Relaxed surfaces of HgBe3Te4 (Pmn21)

Miller indices refer to the conventional cell with roughly a = 8.3 Å, b = 7.2 Å, c = 6.8 Å. A slab's termination, or an adsorbate's site, needn't be the most stable one. Unless it was free, the lattice is the bulk crystal's, which may come from another functional.

A (100) slab (12 Be, 4 Hg and 16 Te atoms), relaxed in r2SCAN+rVV10 with the first 16 atoms held:
32
Lattice="6.8092 0 0 0 7.1113 0 0 0 28.8772" pbc="T T F"
Be 3.409 1.277 11.254
Te 0.955 1.45 11.254
Hg 6.745 5.945 11.254
Te 3.974 5.998 11.254
Te 4.365 2.476 13.13
Be 0.01 2.395 13.321
Be 3.415 4.716 13.309
Te 0.96 4.636 13.5
Te 0.569 1.113 15.377
Hg 3.34 1.167 15.377
Te 4.36 5.661 15.377
Be 0.004 5.834 15.377
Te 0.96 4.636 17.254
Be 0.01 2.395 17.433
Be 3.415 4.716 17.445
Te 4.365 2.476 17.624
Te 0.432 1.23 7.076
Te 4.347 5.528 7.064
Hg 3.073 0.784 7.534
Be 6.518 6.182 7.678
Te 0.964 4.626 8.951
Be 6.799 2.385 9.181
Be 3.432 4.736 9.176
Te 4.344 2.479 9.368
Te 0.962 1.419 19.467
Te 4.001 6.016 19.469
Be 3.442 1.344 19.581
Hg 6.799 5.844 19.633
Be 6.647 2.846 21.023
Be 3.158 4.407 21.059
Te 4.367 2.429 21.571
Te 0.986 4.675 21.973

A (120) slab (24 Be, 8 Hg and 32 Te atoms), relaxed in r2SCAN+rVV10:
64
Lattice="6.8092 0 0 0 17.9618 0 0 0 26.608" pbc="T T F"
Te 0.969 15.54 7.169
Te 4.384 17.955 7.294
Te 0.992 4.5 7.646
Be 3.231 15.952 7.706
Be 6.65 17.5 7.869
Te 3.902 7.213 8.14
Be 3.162 4.975 8.427
Hg 6.552 6.753 8.537
Te 0.45 11.693 8.503
Be 0.12 14.086 8.965
Te 4.435 14.376 8.999
Hg 3.048 11.975 9.123
Te 1.003 1.089 9.252
Be 3.47 0.911 9.366
Te 4.399 3.203 9.458
Be 0.063 3.326 9.561
Be 3.448 8.05 10.377
Te 0.995 8.193 10.567
Be 0.052 10.488 10.588
Te 4.407 10.254 10.8
Te 1.013 14.9 11.117
Be 3.471 15.114 11.143
Hg 0.001 17.492 11.385
Te 4.031 17.519 11.412
Te 0.616 4.237 11.812
Hg 3.395 4.245 11.9
Be 0.061 6.639 12.234
Te 4.411 6.832 12.247
Te 1.007 11.478 12.631
Be 3.463 11.312 12.806
Te 4.419 13.592 12.837
Be 0.069 13.679 12.994
Be 3.473 0.496 13.614
Te 1.014 0.583 13.771
Be 0.059 2.863 13.802
Te 4.411 2.697 13.977
Te 1.006 7.344 14.361
Be 3.466 7.536 14.374
Hg 6.8 9.93 14.708
Te 4.021 9.938 14.796
Te 0.626 14.618 15.196
Hg 3.405 14.645 15.223
Be 0.066 17.023 15.465
Te 4.417 17.237 15.491
Te 1.003 3.921 15.808
Be 3.456 3.687 16.02
Te 4.4 5.982 16.041
Be 0.044 6.125 16.231
Be 3.467 10.849 17.047
Te 0.994 10.972 17.151
Be 0.065 13.264 17.242
Te 4.407 13.087 17.356
Hg 6.452 2.2 17.485
Be 3.525 0.089 17.643
Te 1.03 17.761 17.609
Te 3.854 2.482 18.105
Hg 3.148 7.422 18.071
Be 6.567 9.2 18.181
Te 0.498 6.962 18.468
Be 3.245 14.637 18.739
Be 6.635 16.185 18.902
Te 4.397 9.675 18.962
Te 0.979 14.183 19.314
Te 4.374 16.597 19.439

A (110) slab (12 Be, 4 Hg and 16 Te atoms), relaxed in r2SCAN+rVV10:
32
Lattice="6.8092 0 0 0 10.8897 0 0 0 24.1053" pbc="T T F"
Te 3.886 10.215 7.099
Te 1.003 7.477 7.501
Hg 6.516 9.866 7.632
Be 3.176 8.177 8.073
Te 4.369 3.125 8.435
Be 3.519 0.905 8.932
Te 1.025 0.936 9.149
Be 6.606 2.971 9.105
Te 4.418 6.794 9.581
Be 0.076 6.972 9.691
Te 1.014 4.754 10.071
Be 3.489 4.573 10.172
Te 4.435 0.225 11.087
Be 0.079 10.864 11.216
Te 0.632 8.485 11.578
Hg 3.413 8.561 11.55
Te 4.036 3.926 12.527
Hg 0.008 3.849 12.555
Be 3.484 1.547 12.889
Te 1.03 1.296 13.018
Be 0.084 7.838 13.933
Te 4.419 7.657 14.035
Be 3.481 5.438 14.414
Te 1.013 5.616 14.524
Te 4.43 0.585 14.956
Be 3.201 9.44 15
Be 0.115 0.616 15.173
Te 0.965 9.286 15.671
Be 6.581 4.233 16.032
Hg 3.111 2.544 16.474
Te 4.408 4.934 16.605
Te 0.481 2.196 17.006

A (010) slab (12 Be, 4 Hg and 16 Te atoms), relaxed in r2SCAN+rVV10:
32
Lattice="6.8092 0 0 0 8.2471 0 0 0 26.2568" pbc="T T F"
Te 0.425 4.124 6.967
Te 0.945 0 7.241
Hg 3.006 4.124 7.643
Be 3.174 0 7.886
Be 0.122 2.068 8.323
Be 0.122 6.179 8.323
Te 4.426 1.9 8.501
Te 4.426 6.348 8.501
Te 1.003 2.236 10.619
Te 1.003 6.012 10.619
Be 3.454 2.065 10.767
Be 3.454 6.182 10.767
Te 4.41 4.124 11.706
Be 0.066 4.124 11.818
Hg 6.793 0 11.936
Te 4.023 0 12.031
Te 0.618 4.124 14.226
Hg 3.388 4.124 14.321
Be 3.47 0 14.439
Te 1.005 0 14.551
Be 0.049 2.059 15.49
Be 0.049 6.188 15.49
Te 4.408 1.888 15.638
Te 4.408 6.359 15.638
Te 1.021 2.224 17.756
Te 1.021 6.023 17.756
Be 3.527 2.055 17.934
Be 3.527 6.192 17.934
Be 6.579 4.124 18.371
Hg 6.41 0 18.614
Te 4.349 4.124 19.016
Te 3.829 0 19.29
